Relaxed structures: MgS/Cd0.4375Mg0.5625S on Cd0.4375Mg0.5625S(001)

Each layer is strained to the substrate's lattice, and an alloy is one quasirandom cell.

Bulk MgS, strained in its (001) plane (MgS), relaxed in r2SCAN+rVV10:
{"group": "Imm2", "cell": {"a": 4.059, "b": 4.059, "c": 5.516}, "sites": [["Mg", "2b", 0, 0.5, 0.1248], ["S", "2a", 0, 0, 0.8752]]}

Bulk Cd0.4375Mg0.5625S, strained in its (001) plane (7 Cd, 9 Mg and 16 S atoms), relaxed in r2SCAN+rVV10:
32
Lattice="8.119 0 0 0 8.119 0 0 0 11.4782" pbc="T T T"
Mg 4.065 4.088 0.74
Mg 4.063 8.113 0.742
Cd 8.09 4.083 0.768
Cd 8.095 8.093 0.765
S 2.087 4.131 2.161
S 6.012 4.067 2.222
S 2.085 8.057 2.175
S 6.018 8.109 2.229
Cd 2.062 2.041 3.603
Mg 6.071 2.031 3.578
Mg 2.061 6.087 3.62
Mg 6.078 6.086 3.614
S 8.058 2.082 4.999
S 0.007 6.019 4.951
S 4.069 6.08 5.025
S 4.136 2.027 5.075
Mg 4.089 4.063 6.429
Mg 8.116 4.062 6.431
Mg 4.064 8.101 6.41
Cd 8.089 8.096 6.421
S 2.046 4.055 7.771
S 6.095 4.129 7.833
S 2.083 8.116 7.821
S 6.012 8.063 7.881
Cd 2.063 2.041 9.314
Cd 6.056 2.049 9.296
Cd 2.068 6.071 9.32
Mg 6.059 6.087 9.305
S 8.06 6.087 10.694
S 8.115 2.029 10.768
S 4.128 6.095 10.812
S 4.061 2.043 10.878

A superlattice of the two layers (10 Cd, 38 Mg and 48 S atoms), relaxed in r2SCAN:
96
Lattice="8.119 0 0 0 8.119 0 0 0 33.7651" pbc="T T T"
Mg 4.067 4.071 0.696
Mg 8.112 4.071 0.667
Mg 4.066 8.109 0.695
Mg 8.112 8.112 0.676
S 2.022 4.061 2.053
S 6.098 4.068 2.072
S 2.022 8.116 2.052
S 6.098 8.109 2.071
Mg 2.027 2.03 3.433
Mg 6.093 2.03 3.438
Mg 2.027 6.088 3.438
Mg 6.093 6.088 3.455
S 0.002 2.029 4.818
S 4.058 2.029 4.813
S 0.005 6.089 4.826
S 4.055 6.09 4.82
Mg 0.001 0.002 6.199
Mg 4.058 0.001 6.197
Mg 0.001 4.058 6.198
Mg 4.058 4.058 6.196
S 2.03 0 7.577
S 6.09 0 7.575
S 2.03 4.059 7.576
S 6.09 4.059 7.574
Mg 2.026 2.03 8.954
Mg 6.092 2.03 8.954
Mg 2.027 6.089 8.954
Mg 6.092 6.089 8.955
S 0.001 2.031 10.337
S 4.059 2.03 10.323
S 0 6.088 10.34
S 4.059 6.089 10.326
Mg 0.002 0.002 11.719
Mg 4.057 0.002 11.698
Mg 0.002 4.058 11.722
Mg 4.058 4.058 11.7
S 2.041 0.003 13.09
S 6.078 0.006 13.081
S 2.041 4.057 13.093
S 6.078 4.055 13.085
Mg 6.061 6.092 14.448
Mg 2.058 2.028 14.477
Mg 6.062 2.028 14.47
Mg 2.059 6.091 14.464
S 8.117 2.027 15.793
S 8.111 6.091 15.769
S 4.063 2.025 15.898
S 4.069 6.096 15.878
Mg 4.068 4.07 17.267
Cd 8.1 4.068 17.304
Mg 4.068 8.114 17.287
Cd 8.103 8.109 17.31
S 2.101 4.121 18.706
S 2.095 8.062 18.729
S 6.009 4.058 18.754
S 6.019 8.116 18.774
Mg 6.067 2.035 20.134
Mg 6.063 6.079 20.142
Cd 2.065 2.042 20.166
Mg 2.055 6.082 20.159
S 8.113 6.019 21.484
S 4.142 2.032 21.639
S 8.051 2.091 21.555
S 4.064 6.086 21.566
Mg 4.084 4.078 22.976
Mg 8.103 4.076 22.982
Mg 4.075 8.099 22.963
Cd 8.089 8.094 22.968
S 2.04 4.06 24.316
S 6.086 4.131 24.385
S 2.09 8.116 24.369
S 6.014 8.053 24.44
Cd 2.066 2.044 25.867
Cd 6.052 2.048 25.852
Cd 2.072 6.071 25.878
Mg 6.061 6.077 25.867
S 8.116 2.032 27.327
S 8.059 6.085 27.255
S 4.062 2.039 27.446
S 4.134 6.081 27.379
Mg 4.076 4.081 28.796
Cd 8.091 4.083 28.815
Mg 4.077 8.101 28.781
Cd 8.094 8.093 28.806
S 2.09 4.135 30.214
S 2.093 8.047 30.209
S 6.018 4.065 30.288
S 6.018 8.112 30.28
Cd 2.05 2.03 31.644
Mg 6.077 2.027 31.645
Mg 2.043 6.093 31.673
Mg 6.074 6.092 31.67
S 8.118 6.094 33.033
S 4.125 2.029 33.119
S 8.062 2.026 33.075
S 4.057 6.09 33.072
